Relaxed structures from a DFT study of Ta(HN(CH3)2)(N(CH3)2)3N adsorbed on N-terminated ε-TaN(10-11)

They can include metastable forms and reference structures, such as a clean host or a free molecule. Learned potentials proposed many of the starting structures, and made any amorphous part.

A slab (C8H25N89Ta85), relaxed in rev-vdW-DF2 with the first 98 atoms held:
207
Lattice="14.9646 0 0 -5.2147 13.088 0 0 0 27.5" pbc="T T F"
N 11.251 1.442 6
N 1.955 3.312 6
N 7.623 5.182 6
N -1.673 7.051 6
N 3.996 8.921 6
N 9.664 10.791 6
N 0.368 12.661 6
Ta 7.607 0.112 6.553
Ta 13.276 1.981 6.553
Ta 3.98 3.851 6.553
Ta 9.648 5.721 6.553
Ta 0.352 7.59 6.553
Ta 6.02 9.46 6.553
Ta -3.276 11.33 6.553
N 3.023 0.073 6.961
Ta 1.599 1.541 6.961
N 8.692 1.943 6.961
Ta 7.267 3.411 6.961
N -0.604 3.812 6.961
Ta -2.029 5.281 6.961
N 5.064 5.682 6.961
Ta 3.64 7.15 6.961
N 10.732 7.552 6.961
Ta 9.308 9.02 6.961
N 1.436 9.422 6.961
Ta 0.012 10.89 6.961
N 7.105 11.291 6.961
Ta 5.68 12.76 6.961
Ta 4.886 1.101 7.369
Ta 10.555 2.971 7.369
Ta 1.259 4.841 7.369
Ta 6.927 6.711 7.369
Ta -2.369 8.58 7.369
Ta 3.3 10.45 7.369
Ta 8.968 12.32 7.369
N -0.182 1.239 7.922
N 5.487 3.109 7.922
N 11.155 4.979 7.922
N 1.859 6.848 7.922
N 7.527 8.718 7.922
N -1.769 10.588 7.922
N 3.9 12.457 7.922
N 6.716 0.673 8.447
N 12.385 2.542 8.447
N 3.089 4.412 8.447
N 8.757 6.282 8.447
N -0.539 8.151 8.447
N 5.129 10.021 8.447
N -4.167 11.891 8.447
Ta 8.741 1.212 9
Ta -0.555 3.081 9
Ta 5.113 4.951 9
Ta 10.782 6.821 9
Ta 1.486 8.69 9
Ta 7.154 10.56 9
Ta -2.142 12.43 9
Ta 12.029 0.772 9.408
N 4.157 1.173 9.408
Ta 2.733 2.641 9.408
N 9.826 3.043 9.408
Ta 8.401 4.511 9.408
N 0.529 4.912 9.408
Ta -0.895 6.381 9.408
N 6.198 6.782 9.408
Ta 4.773 8.251 9.408
N -3.098 8.652 9.408
Ta 10.442 10.12 9.408
N 2.57 10.521 9.408
Ta 1.146 11.99 9.408
N 8.239 12.391 9.408
Ta 0.352 0.332 9.816
Ta 6.02 2.201 9.816
Ta 11.689 4.071 9.816
Ta 2.393 5.941 9.816
Ta 8.061 7.811 9.816
Ta -1.235 9.68 9.816
Ta 4.433 11.55 9.816
N 10.248 0.469 10.369
N 0.952 2.339 10.369
N 6.62 4.209 10.369
N 12.289 6.078 10.369
N 2.993 7.948 10.369
N 8.661 9.818 10.369
N -0.635 11.688 10.369
N 7.85 1.772 10.894
N -1.446 3.642 10.894
N 4.223 5.512 10.894
N 9.891 7.382 10.894
N 0.595 9.251 10.894
N 6.263 11.121 10.894
N -3.033 12.991 10.894
Ta 4.206 0.442 11.447
Ta 9.875 2.312 11.447
Ta 0.579 4.181 11.447
Ta 6.247 6.051 11.447
Ta -3.049 7.921 11.447
Ta 2.619 9.79 11.447
Ta 8.288 11.66 11.447
Ta 5.925 9.345 11.85
N 14.592 0.393 11.858
Ta 13.179 1.863 11.854
N 5.296 2.264 11.857
Ta 3.882 3.736 11.852
N 10.966 4.137 11.854
Ta 9.547 5.608 11.854
N 1.664 6.006 11.856
Ta 0.253 7.481 11.864
N 7.344 7.88 11.866
N -1.967 9.743 11.86
Ta -3.383 11.214 11.855
N 3.703 11.613 11.861
Ta 2.29 13.082 11.852
Ta 1.481 1.438 12.261
Ta 7.152 3.299 12.267
Ta 12.835 5.18 12.267
Ta 3.533 7.037 12.265
Ta 9.198 8.923 12.276
Ta -0.112 10.773 12.269
Ta 5.564 12.645 12.269
N 11.39 1.569 12.795
N 2.094 3.45 12.791
N 7.757 5.314 12.8
N -1.53 7.191 12.82
N 4.139 9.053 12.791
N 9.797 10.919 12.806
N 0.503 12.792 12.799
N 3.3 0.988 13.311
N 8.97 2.827 13.335
N 5.349 6.569 13.335
N 11.011 8.411 13.348
N 1.713 10.308 13.339
N 7.383 12.178 13.336
N -0.324 4.703 13.365
Ta 5.375 1.604 13.935
Ta 11.044 3.468 13.923
Ta 1.75 5.339 13.929
Ta 7.419 7.223 13.941
Ta -1.891 9.03 13.941
Ta 3.777 10.942 13.938
Ta 9.468 12.799 13.93
Ta -2.328 12.294 14.218
Ta 8.555 1.028 14.273
N 0.774 1.541 14.322
Ta -0.732 2.884 14.264
N 6.427 3.423 14.324
Ta 4.93 4.776 14.277
N 12.086 5.271 14.265
Ta 10.581 6.606 14.252
N 2.818 7.151 14.319
Ta 1.341 8.507 14.258
N 8.47 9.042 14.328
Ta 6.968 10.387 14.271
N -0.859 10.891 14.297
N 4.838 12.766 14.324
Ta 11.953 0.735 14.595
Ta 2.655 2.613 14.592
Ta 8.325 4.476 14.589
Ta 4.702 8.221 14.594
Ta 1.042 11.949 14.618
Ta -0.994 6.276 14.683
Ta 10.397 10.014 14.684
N -4.039 11.927 15.131
N 6.805 0.698 15.155
N 12.474 2.564 15.154
N 3.175 4.441 15.164
N 8.828 6.299 15.17
N 5.218 10.046 15.165
N -0.395 8.215 15.28
N -3.069 9.161 15.769
H -1.62 11.029 16.268
H 0.765 10.672 16.65
H 11.963 4.579 16.788
N -1.621 6.21 16.799
H 11.204 6.204 16.783
H 1.417 7.559 16.954
Ta -1.616 8.459 16.985
H 0.14 12.395 16.969
C 12.048 5.608 17.173
H 0.433 5.736 17.206
N -1.283 10.818 17.219
C 0.099 11.325 17.268
H -0.709 4.397 17.435
C -0.572 5.484 17.567
H 10.418 9.425 17.63
C 1.371 8.049 17.937
H 2.068 8.914 17.922
H -3.203 11.315 17.929
H -2.016 12.642 18.049
C -2.158 11.553 18.158
H 11.945 5.587 18.269
N 0.015 8.457 18.283
H 0.508 11.261 18.284
H 9.924 7.944 18.496
N -2.953 8.363 18.535
C 10.62 8.806 18.512
H -0.635 5.727 18.643
H 1.773 7.329 18.68
H -1.929 11.256 19.189
H 10.385 9.399 19.418
C 0.057 9.048 19.612
H 0.838 9.833 19.693
H -1.74 7.195 19.828
C -2.734 7.656 19.795
H 11.473 6.863 19.94
H -0.907 9.49 19.889
H 0.317 8.288 20.377
H -2.832 8.345 20.657

A slab (C8H25N89Ta85), relaxed in rev-vdW-DF2 with the first 98 atoms held:
207
Lattice="14.9646 0 0 -5.2147 13.088 0 0 0 27.5" pbc="T T F"
N 11.251 1.442 6
N 1.955 3.312 6
N 7.623 5.182 6
N -1.673 7.051 6
N 3.996 8.921 6
N 9.664 10.791 6
N 0.368 12.661 6
Ta 7.607 0.112 6.553
Ta 13.276 1.981 6.553
Ta 3.98 3.851 6.553
Ta 9.648 5.721 6.553
Ta 0.352 7.59 6.553
Ta 6.02 9.46 6.553
Ta -3.276 11.33 6.553
N 3.023 0.073 6.961
Ta 1.599 1.541 6.961
N 8.692 1.943 6.961
Ta 7.267 3.411 6.961
N -0.604 3.812 6.961
Ta -2.029 5.281 6.961
N 5.064 5.682 6.961
Ta 3.64 7.15 6.961
N 10.732 7.552 6.961
Ta 9.308 9.02 6.961
N 1.436 9.422 6.961
Ta 0.012 10.89 6.961
N 7.105 11.291 6.961
Ta 5.68 12.76 6.961
Ta 4.886 1.101 7.369
Ta 10.555 2.971 7.369
Ta 1.259 4.841 7.369
Ta 6.927 6.711 7.369
Ta -2.369 8.58 7.369
Ta 3.3 10.45 7.369
Ta 8.968 12.32 7.369
N -0.182 1.239 7.922
N 5.487 3.109 7.922
N 11.155 4.979 7.922
N 1.859 6.848 7.922
N 7.527 8.718 7.922
N -1.769 10.588 7.922
N 3.9 12.457 7.922
N 6.716 0.673 8.447
N 12.385 2.542 8.447
N 3.089 4.412 8.447
N 8.757 6.282 8.447
N -0.539 8.151 8.447
N 5.129 10.021 8.447
N -4.167 11.891 8.447
Ta 8.741 1.212 9
Ta -0.555 3.081 9
Ta 5.113 4.951 9
Ta 10.782 6.821 9
Ta 1.486 8.69 9
Ta 7.154 10.56 9
Ta -2.142 12.43 9
Ta 12.029 0.772 9.408
N 4.157 1.173 9.408
Ta 2.733 2.641 9.408
N 9.826 3.043 9.408
Ta 8.401 4.511 9.408
N 0.529 4.912 9.408
Ta -0.895 6.381 9.408
N 6.198 6.782 9.408
Ta 4.773 8.251 9.408
N -3.098 8.652 9.408
Ta 10.442 10.12 9.408
N 2.57 10.521 9.408
Ta 1.146 11.99 9.408
N 8.239 12.391 9.408
Ta 0.352 0.332 9.816
Ta 6.02 2.201 9.816
Ta 11.689 4.071 9.816
Ta 2.393 5.941 9.816
Ta 8.061 7.811 9.816
Ta -1.235 9.68 9.816
Ta 4.433 11.55 9.816
N 10.248 0.469 10.369
N 0.952 2.339 10.369
N 6.62 4.209 10.369
N 12.289 6.078 10.369
N 2.993 7.948 10.369
N 8.661 9.818 10.369
N -0.635 11.688 10.369
N 7.85 1.772 10.894
N -1.446 3.642 10.894
N 4.223 5.512 10.894
N 9.891 7.382 10.894
N 0.595 9.251 10.894
N 6.263 11.121 10.894
N -3.033 12.991 10.894
Ta 4.206 0.442 11.447
Ta 9.875 2.312 11.447
Ta 0.579 4.181 11.447
Ta 6.247 6.051 11.447
Ta -3.049 7.921 11.447
Ta 2.619 9.79 11.447
Ta 8.288 11.66 11.447
Ta 7.505 0.001 11.84
Ta 3.884 3.736 11.847
Ta 5.92 9.345 11.849
N 14.587 0.402 11.851
Ta 13.166 1.873 11.868
N 5.302 2.271 11.856
N 10.956 4.136 11.857
Ta 9.547 5.607 11.86
N 1.664 6.004 11.857
Ta 0.251 7.473 11.851
N 7.336 7.874 11.852
N -1.961 9.74 11.857
Ta -3.368 11.215 11.851
N 3.707 11.624 11.858
Ta 1.492 1.435 12.261
Ta 7.159 3.305 12.278
Ta 12.822 5.16 12.27
Ta 3.523 7.035 12.266
Ta 9.194 8.916 12.261
Ta -0.102 10.775 12.265
Ta 5.574 12.663 12.276
N 11.382 1.589 12.813
N 2.1 3.446 12.788
N 7.758 5.311 12.799
N -1.536 7.183 12.793
N 4.131 9.049 12.788
N 9.811 10.927 12.789
N 0.511 12.791 12.788
N 3.31 0.963 13.335
N -0.319 4.692 13.338
N 5.342 6.57 13.335
N 11.01 8.452 13.318
N 1.717 10.305 13.329
N 8.96 2.784 13.391
N 7.398 12.171 13.352
Ta 5.392 1.602 13.936
Ta 11.033 3.445 13.935
Ta 1.741 5.334 13.933
Ta 7.422 7.21 13.922
Ta -1.881 9.081 13.934
Ta 3.782 10.954 13.92
Ta 9.483 12.826 13.914
Ta 10.612 6.678 14.244
N 0.76 1.566 14.315
Ta -0.74 2.905 14.279
N 6.43 3.436 14.326
Ta 4.922 4.775 14.267
N 12.09 5.283 14.311
N 2.798 7.158 14.322
Ta 1.305 8.512 14.27
N 8.478 9.038 14.313
Ta 6.967 10.364 14.25
N -0.824 10.896 14.328
Ta -2.313 12.256 14.271
N 4.861 12.742 14.326
Ta 8.63 1.041 14.486
Ta 2.653 2.613 14.592
Ta -0.958 6.35 14.594
Ta 4.692 8.217 14.589
Ta 10.373 10.093 14.591
Ta 1.058 11.955 14.588
Ta 11.989 0.66 14.685
Ta 8.316 4.455 14.665
N 8.86 6.356 15.118
N 5.206 10.037 15.148
N 6.727 0.67 15.17
N 3.178 4.436 15.165
N -0.446 8.169 15.164
N -4.071 11.923 15.157
N 12.471 2.599 15.295
N 9.89 3.747 15.744
H 12.656 4.539 16.394
N 8.872 1.437 16.698
Ta 10.898 2.513 16.787
H 5.661 11.734 16.809
N 12.086 0.412 16.853
H 4.017 12.424 16.861
H 7.896 3.341 16.994
H 10.621 5.805 17.016
H 13.804 1.669 17.089
H 6.837 1.904 17.105
H 7.373 11.472 17.158
H 8.923 13.02 17.196
C 7.841 2.293 17.334
N 12.227 4.449 17.333
C 6.517 12.155 17.338
C 8.738 0.143 17.408
H 12.203 6.587 17.369
C 13.404 0.718 17.459
H 2.457 12.96 17.491
C 11.543 5.734 17.61
H -0.967 3.46 17.948
C -1.646 4.241 18.308
H 9.158 0.213 18.426
H 7.984 2.305 18.428
H -1.059 5.165 18.448
H 6.311 12.134 18.424
H 13.333 0.769 18.561
H 9.568 4.332 18.725
H 11.284 5.798 18.673
N 10.648 2.503 18.832
H 12.891 3.932 19.27
H 11.473 0.65 19.426
C 9.97 3.626 19.465
C 11.003 1.538 19.854
H 9.119 3.277 20.084
H 10.644 4.185 20.149
H 10.111 1.208 20.428
H 11.708 1.972 20.595

A slab (C8H25N89Ta85), relaxed in rev-vdW-DF2 with the first 98 atoms held:
207
Lattice="14.9646 0 0 -5.2147 13.088 0 0 0 27.5" pbc="T T F"
N 11.251 1.442 6
N 1.955 3.312 6
N 7.623 5.182 6
N -1.673 7.051 6
N 3.996 8.921 6
N 9.664 10.791 6
N 0.368 12.661 6
Ta 7.607 0.112 6.553
Ta 13.276 1.981 6.553
Ta 3.98 3.851 6.553
Ta 9.648 5.721 6.553
Ta 0.352 7.59 6.553
Ta 6.02 9.46 6.553
Ta -3.276 11.33 6.553
N 3.023 0.073 6.961
Ta 1.599 1.541 6.961
N 8.692 1.943 6.961
Ta 7.267 3.411 6.961
N -0.604 3.812 6.961
Ta -2.029 5.281 6.961
N 5.064 5.682 6.961
Ta 3.64 7.15 6.961
N 10.732 7.552 6.961
Ta 9.308 9.02 6.961
N 1.436 9.422 6.961
Ta 0.012 10.89 6.961
N 7.105 11.291 6.961
Ta 5.68 12.76 6.961
Ta 4.886 1.101 7.369
Ta 10.555 2.971 7.369
Ta 1.259 4.841 7.369
Ta 6.927 6.711 7.369
Ta -2.369 8.58 7.369
Ta 3.3 10.45 7.369
Ta 8.968 12.32 7.369
N -0.182 1.239 7.922
N 5.487 3.109 7.922
N 11.155 4.979 7.922
N 1.859 6.848 7.922
N 7.527 8.718 7.922
N -1.769 10.588 7.922
N 3.9 12.457 7.922
N 6.716 0.673 8.447
N 12.385 2.542 8.447
N 3.089 4.412 8.447
N 8.757 6.282 8.447
N -0.539 8.151 8.447
N 5.129 10.021 8.447
N -4.167 11.891 8.447
Ta 8.741 1.212 9
Ta -0.555 3.081 9
Ta 5.113 4.951 9
Ta 10.782 6.821 9
Ta 1.486 8.69 9
Ta 7.154 10.56 9
Ta -2.142 12.43 9
Ta 12.029 0.772 9.408
N 4.157 1.173 9.408
Ta 2.733 2.641 9.408
N 9.826 3.043 9.408
Ta 8.401 4.511 9.408
N 0.529 4.912 9.408
Ta -0.895 6.381 9.408
N 6.198 6.782 9.408
Ta 4.773 8.251 9.408
N -3.098 8.652 9.408
Ta 10.442 10.12 9.408
N 2.57 10.521 9.408
Ta 1.146 11.99 9.408
N 8.239 12.391 9.408
Ta 0.352 0.332 9.816
Ta 6.02 2.201 9.816
Ta 11.689 4.071 9.816
Ta 2.393 5.941 9.816
Ta 8.061 7.811 9.816
Ta -1.235 9.68 9.816
Ta 4.433 11.55 9.816
N 10.248 0.469 10.369
N 0.952 2.339 10.369
N 6.62 4.209 10.369
N 12.289 6.078 10.369
N 2.993 7.948 10.369
N 8.661 9.818 10.369
N -0.635 11.688 10.369
N 7.85 1.772 10.894
N -1.446 3.642 10.894
N 4.223 5.512 10.894
N 9.891 7.382 10.894
N 0.595 9.251 10.894
N 6.263 11.121 10.894
N -3.033 12.991 10.894
Ta 4.206 0.442 11.447
Ta 9.875 2.312 11.447
Ta 0.579 4.181 11.447
Ta 6.247 6.051 11.447
Ta -3.049 7.921 11.447
Ta 2.619 9.79 11.447
Ta 8.288 11.66 11.447
Ta -3.371 11.215 11.85
N 14.587 0.395 11.86
Ta 13.174 1.864 11.851
N 5.297 2.261 11.858
Ta 3.884 3.733 11.853
N 10.963 4.135 11.858
Ta 9.549 5.606 11.852
N 1.67 6.006 11.853
Ta 0.25 7.476 11.852
N 7.332 7.875 11.857
Ta 5.92 9.351 11.864
N -1.953 9.749 11.865
N 3.702 11.612 11.862
Ta 2.287 13.084 11.856
Ta 1.484 1.427 12.268
Ta 7.151 3.307 12.26
Ta 12.82 5.169 12.267
Ta 3.539 7.049 12.268
Ta 9.199 8.906 12.266
Ta -0.099 10.793 12.275
Ta 5.558 12.643 12.269
N 11.386 1.576 12.797
N 2.094 3.439 12.794
N 7.76 5.321 12.791
N -1.54 7.184 12.798
N 4.138 9.062 12.822
N 9.807 10.922 12.791
N 0.504 12.785 12.809
N 3.303 0.958 13.338
N 8.969 2.857 13.312
N -0.327 4.697 13.335
N 11.016 8.438 13.335
N 1.711 10.28 13.341
N 7.383 12.177 13.334
N 5.343 6.576 13.373
Ta 5.39 1.579 13.931
Ta 11.043 3.476 13.936
Ta 1.746 5.337 13.922
Ta 7.416 7.212 13.932
Ta -1.879 9.092 13.94
Ta 3.778 10.898 13.943
Ta 9.446 12.814 13.937
Ta 8.555 1.075 14.222
Ta 1.281 8.476 14.242
N 0.76 1.549 14.323
Ta -0.737 2.9 14.272
N 6.444 3.409 14.322
Ta 4.936 4.751 14.26
N 12.094 5.295 14.324
Ta 10.596 6.646 14.277
N 2.786 7.141 14.265
N 8.483 9.023 14.322
Ta 7.002 10.381 14.257
N -0.823 10.912 14.332
Ta -2.329 12.254 14.273
N 4.816 12.763 14.303
Ta 11.941 0.738 14.61
Ta 2.658 2.605 14.594
Ta 8.323 4.483 14.592
Ta -0.972 6.347 14.588
Ta 10.369 10.09 14.592
Ta 4.665 8.161 14.685
Ta 1.105 11.872 14.69
N 6.844 0.7 15.129
N 12.477 2.572 15.155
N 3.178 4.435 15.153
N 8.84 6.312 15.164
N -0.468 8.171 15.17
N -4.08 11.916 15.166
N 5.265 10.106 15.287
N 2.601 11.001 15.766
H 4.29 12.828 16.198
H 1.83 8.103 16.726
H 6.57 12.65 16.671
H 2.569 6.483 16.848
N 3.968 8.097 16.798
H 7.244 10.724 16.802
Ta 4.053 10.315 17.025
H 4.896 6.228 17.213
C 2.661 7.532 17.173
N 4.505 12.648 17.194
H 11.121 1.175 17.259
H 6.007 7.628 17.265
C 11.085 0.076 17.378
C 4.992 7.288 17.509
H 1.056 9.968 17.478
H 7.746 0.022 17.789
H 8.856 1.423 17.761
H 7.698 9.295 17.768
C 7.154 10.263 17.8
C 8.768 0.35 18.007
N 5.77 10.071 18.196
H 2.533 7.591 18.27
H 6.254 12.906 18.375
C 1.333 10.35 18.466
H 7.709 10.92 18.502
H 4.842 7.35 18.601
N 2.783 10.479 18.623
H 0.837 11.334 18.604
H 8.992 0.207 19.071
H 0.915 9.665 19.229
H 6.5 8.671 19.608
C 5.793 9.522 19.55
H 4.809 9.158 19.864
C 3.046 10.901 19.994
H 4.082 11.23 20.128
H 6.142 10.27 20.293
H 2.383 11.746 20.264
H 2.839 10.091 20.721
